Relaxed point defects in InP (F-43m)

Each is one defect in a periodic cell, named by the atoms that it adds and removes. Nearby atoms may have rearranged, and its site needn't be the most stable one. Unless it was free, the lattice is the bulk crystal's, which may come from another functional.

One interstitial Be atom (BeIn64P64, charge +1, atomic moments summing to 0.5 μB), relaxed in r2SCAN+rVV10:
129
Lattice="-11.7714 0 11.7714 0 11.7714 11.7714 -11.7714 11.7714 0" pbc="T T T"
In -2.937 2.933 0.007
In -8.817 8.817 0.127
In -5.879 2.933 2.949
In -2.941 5.876 2.945
In -14.713 11.769 2.944
In -11.775 14.706 2.941
In -8.822 5.874 2.959
In -11.786 8.836 2.958
In -5.876 8.822 2.957
In -8.839 11.786 2.956
P -4.413 4.409 4.416
P -7.356 7.354 4.418
P -10.3 10.298 4.416
P -13.242 13.237 4.415
In -2.946 2.935 5.883
In -8.82 2.955 5.872
In -11.769 5.887 5.889
In -5.886 5.882 5.886
In -14.7 8.835 5.872
In -8.829 8.828 5.887
In -2.958 8.821 5.874
In -11.772 11.77 5.886
In -5.889 11.768 5.889
In -8.835 14.699 5.874
In -11.751 17.66 5.907
P -7.358 4.414 7.358
P -10.3 7.356 7.358
P -4.417 7.355 7.356
P -13.242 10.298 7.358
P -7.358 10.298 7.358
P -16.2 13.229 7.355
P -10.3 13.24 7.357
P -13.241 16.187 7.361
In -8.83 0.13 8.828
In -11.786 2.955 8.838
In -5.873 2.955 8.819
In -14.699 5.874 8.836
In -8.829 5.888 8.829
In -2.961 5.873 8.822
In -17.53 8.817 8.841
In -11.771 8.828 8.828
In -5.888 8.828 8.829
In -0.136 8.822 8.821
In -14.702 11.786 8.819
In -8.829 11.77 8.829
In -2.957 11.787 8.84
In -11.784 14.699 8.822
In -5.874 14.699 8.836
In -8.825 17.531 8.833
P -10.3 4.414 10.3
P -13.24 7.355 10.302
P -7.358 7.356 10.3
P -16.157 10.322 10.321
P -10.3 10.298 10.3
P -4.416 10.298 10.3
P -13.243 13.24 10.305
P -7.356 13.239 10.302
P -19.107 13.272 10.322
P -16.188 16.184 10.303
P -10.321 16.155 10.321
P -13.276 19.105 10.322
In -8.839 2.955 11.785
In -11.772 5.882 11.772
In -5.89 5.887 11.768
In -14.701 8.821 11.782
In -8.829 8.828 11.77
In -2.959 8.836 11.786
In -17.651 11.779 11.778
In -11.769 11.768 11.768
In -5.885 11.77 11.773
In -14.714 14.717 11.769
In -8.822 14.699 11.784
In -11.777 17.654 11.777
In -5.899 17.657 11.759
P -13.241 4.409 13.244
P -16.193 7.357 13.237
P -10.302 7.355 13.24
P -13.244 10.303 13.243
P -7.358 10.298 13.242
P -22.074 13.229 13.23
P -16.183 13.249 13.247
P -10.305 13.241 13.243
P -4.413 13.236 13.245
P -19.127 16.184 13.241
P -13.247 16.184 13.246
P -7.36 16.184 13.244
P -16.189 19.122 13.241
P -13.238 22.068 13.238
P -19.108 10.321 13.273
P -10.32 19.107 13.274
In -8.836 5.873 14.698
In -11.784 8.821 14.7
In -5.872 8.836 14.699
In -14.716 11.773 14.714
In -8.818 11.787 14.701
In -17.66 14.717 14.716
In -11.771 14.717 14.712
In -14.715 17.662 14.714
P -13.232 7.357 16.197
P -16.186 10.303 16.186
P -10.323 10.323 16.155
P -19.124 13.24 16.187
P -13.249 13.25 16.181
P -7.354 13.226 16.202
P -22.068 16.187 16.189
P -16.183 16.184 16.182
P -10.303 16.184 16.187
P -19.108 19.106 16.154
P -13.241 19.122 16.188
P -16.191 22.068 16.191
In -8.837 8.822 17.524
In -11.78 11.781 17.649
In -14.717 14.717 17.659
In -17.653 17.654 17.653
In -17.683 23.494 17.688
P -13.274 10.324 19.106
P -16.186 13.241 19.124
P -10.323 13.272 19.106
P -19.108 16.155 19.109
P -13.242 16.184 19.126
P -16.155 19.107 19.109
P -21.989 19.203 19.213
P -19.24 21.949 19.241
Be -20.618 20.621 20.584
P -19.197 19.189 22.003
P -21.96 21.949 21.961
P -13.227 13.226 22.076
P -16.185 16.184 22.07
In -23.514 23.494 23.518
